Relaxed structures: P4/nmm BaHCl(001) on I-4 Cu2ZnGeTe4(001)

4 cells of BaHCl(001) on 2 of Cu2ZnGeTe4(001), with [010] along [110]; the film is strained by −3.0% and −3.0% in the plane and +3.7% along its normal. The learned potential PET-MAD placed the film on the substrate, for up to three pairs of terminations. DFT then relaxed up to 6 Å on each side of the interface, with the rest of the substrate held and the rest of the film rigid, and the same atoms of each slab alone.

The interface (24 Ba, 24 Cl, 16 Cu, 8 Ge, 24 H, 32 Te and 8 Zn atoms), relaxed in r2SCAN+rVV10:
136
Lattice="5.9938 5.9938 0 -5.9938 5.9938 0 0 0 57.6" pbc="T T F"
Ge 1.368 9.97 6.722
Te 1.425 7.291 6.832
Te 1.09 2.091 7.047
Te -1.348 10.322 7.032
Te -1.075 3.926 7.058
Cu 3.636 6.529 7.843
Zn 0.06 0.183 8.535
Cu 2.967 3.017 8.542
Cu 2.914 8.94 8.466
Zn -0.08 5.886 8.552
Te -1.522 7.536 10.002
Te 1.458 10.464 10.009
Te -1.576 1.617 10.131
Te 1.525 4.445 10.096
Cu 0 2.997 11.573
Ge -2.997 5.994 11.573
Ge 2.997 5.994 11.573
Cu 0 8.991 11.573
Te 1.432 1.493 13.08
Te -1.432 4.501 13.08
Te 1.432 7.486 13.08
Te -1.432 10.495 13.08
Cu 0 0 14.555
Zn -2.997 2.997 14.555
Zn 2.997 2.997 14.555
Cu 0 5.994 14.555
Te -4.501 4.562 16.03
Te 1.493 4.562 16.03
Te -1.493 7.426 16.03
Te 4.501 7.426 16.03
Ge 0 2.997 17.538
Cu -2.997 5.994 17.538
Cu 2.997 5.994 17.538
Ge 0 8.991 17.538
Te -1.565 4.489 19.045
Te 4.429 4.489 19.045
Te -4.429 7.498 19.045
Te 1.565 7.498 19.045
Zn 0 0 20.52
Cu -2.997 2.997 20.52
Cu 2.997 2.997 20.52
Zn 0 5.994 20.52
Te -1.504 1.565 21.995
Te 1.504 4.429 21.995
Te -1.504 7.559 21.995
Te 1.504 10.423 21.995
Cu 0 2.997 23.503
Ge -2.997 5.994 23.503
Ge 2.997 5.994 23.503
Cu 0 8.991 23.503
Te 1.55 1.638 24.965
Te -1.467 4.453 24.993
Te 1.393 7.428 25.038
Te -1.265 10.623 24.97
Zn -2.762 9.203 26.53
Cu -0.191 5.985 26.567
Cu -5.864 6.121 26.556
Zn 2.94 9.043 26.557
Cu -3.584 6.204 27.766
Te 1.403 4.474 27.957
Te 1.091 10.121 28.005
Te 4.285 7.321 28.061
Te -1.513 7.547 28.069
Ge 0.809 1.939 28.264
Cl 1.248 1.528 30.722
Cl -1.641 4.479 30.765
Cl 1.352 7.459 30.764
Cl 4.324 4.502 30.86
Ba 1.331 4.535 31.843
Ba -1.625 7.487 31.799
Ba 1.337 10.44 31.786
Ba 4.277 7.492 31.865
H 2.812 2.96 33.344
H -3.187 6.009 33.317
H 5.861 6.001 33.348
H -0.155 2.986 33.369
H -0.166 6.005 33.385
H 2.814 5.998 33.412
H -0.147 8.97 33.369
H 2.81 8.993 33.39
Ba 1.333 1.492 34.94
Ba -1.67 4.498 34.914
Ba 4.335 4.485 34.899
Ba 1.328 7.491 34.95
Cl 1.331 4.492 35.979
Cl -1.665 7.489 35.979
Cl 4.328 7.489 35.979
Cl 1.331 10.485 35.979
Cl 1.333 1.495 38.165
Cl -1.664 4.492 38.165
Cl 4.33 4.492 38.165
Cl 1.333 7.489 38.165
Ba 1.331 4.492 39.235
Ba -1.666 7.489 39.235
Ba 4.328 7.489 39.235
Ba 1.331 10.485 39.235
H -0.169 2.995 40.797
H 2.828 2.994 40.797
H -3.166 5.992 40.797
H -0.169 5.99 40.797
H 2.828 5.992 40.797
H 5.825 5.99 40.797
H -0.169 8.989 40.797
H 2.828 8.987 40.797
Ba 1.331 1.496 42.359
Ba -1.666 4.493 42.359
Ba 4.327 4.493 42.359
Ba 1.331 7.49 42.359
Cl 1.331 4.492 43.43
Cl -1.665 7.489 43.43
Cl 4.328 7.489 43.43
Cl 1.331 10.485 43.43
Cl 1.333 1.495 45.616
Cl -1.664 4.492 45.616
Cl 4.33 4.492 45.616
Cl 1.333 7.489 45.616
Ba 1.329 4.493 46.684
Ba -1.668 7.49 46.684
Ba 4.325 7.49 46.684
Ba 1.329 10.487 46.684
H -0.172 2.994 48.244
H 2.828 2.99 48.245
H -3.169 5.991 48.244
H -0.169 5.987 48.245
H 2.825 5.991 48.244
H 5.825 5.987 48.245
H -0.172 8.988 48.244
H 2.828 8.984 48.245
Ba 1.331 1.497 49.806
Ba -1.666 4.494 49.806
Ba 4.328 4.494 49.806
Ba 1.331 7.49 49.806
Cl 1.332 4.493 50.936
Cl -1.665 7.49 50.936
Cl 4.329 7.49 50.936
Cl 1.332 10.487 50.936

The strained slab of P4/nmm BaHCl(001) alone (24 Ba, 24 Cl and 24 H atoms), relaxed in r2SCAN+rVV10:
72
Lattice="5.9938 5.9938 0 -5.9938 5.9938 0 0 0 33.6" pbc="T T F"
Cl 1.361 1.486 6.659
Cl -1.637 4.484 6.659
Cl 4.358 4.483 6.658
Cl 1.36 7.48 6.658
Ba 1.36 4.485 7.786
Ba -1.637 7.482 7.787
Ba 4.357 7.482 7.787
Ba 1.36 10.479 7.787
H -0.14 2.979 9.351
H 2.854 2.983 9.352
H -3.138 5.978 9.352
H -0.142 5.98 9.352
H 2.857 5.977 9.351
H 5.852 5.981 9.352
H -0.14 8.974 9.352
H 2.855 8.976 9.352
Ba 1.361 1.485 10.914
Ba -1.637 4.482 10.915
Ba 4.357 4.482 10.914
Ba 1.361 7.479 10.915
Cl 1.36 4.48 11.985
Cl -1.636 7.476 11.985
Cl 4.357 7.476 11.985
Cl 1.36 10.473 11.985
Cl 1.362 1.483 14.17
Cl -1.635 4.48 14.17
Cl 4.358 4.48 14.17
Cl 1.362 7.476 14.17
Ba 1.36 4.48 15.241
Ba -1.637 7.476 15.241
Ba 4.357 7.476 15.241
Ba 1.36 10.473 15.241
H -0.14 2.983 16.803
H 2.857 2.982 16.803
H -3.136 5.98 16.803
H -0.14 5.979 16.803
H 2.857 5.98 16.803
H 5.854 5.979 16.803
H -0.14 8.977 16.803
H 2.857 8.975 16.803
Ba 1.36 1.484 18.365
Ba -1.637 4.481 18.365
Ba 4.356 4.481 18.365
Ba 1.36 7.478 18.365
Cl 1.36 4.48 19.436
Cl -1.636 7.476 19.436
Cl 4.357 7.476 19.436
Cl 1.36 10.473 19.436
Cl 1.362 1.483 21.622
Cl -1.635 4.48 21.622
Cl 4.358 4.48 21.622
Cl 1.362 7.476 21.622
Ba 1.358 4.481 22.689
Ba -1.639 7.478 22.689
Ba 4.354 7.478 22.689
Ba 1.358 10.475 22.689
H -0.143 2.982 24.25
H -3.14 5.979 24.25
H 2.854 5.979 24.25
H -0.143 8.976 24.25
H 2.857 2.978 24.25
H -0.14 5.975 24.25
H 5.854 5.975 24.25
H 2.857 8.972 24.25
Ba 1.36 1.485 25.812
Ba -1.637 4.481 25.812
Ba 4.357 4.481 25.812
Ba 1.36 7.478 25.812
Cl 1.361 4.481 26.942
Cl -1.636 7.478 26.942
Cl 4.358 7.478 26.942
Cl 1.361 10.475 26.942
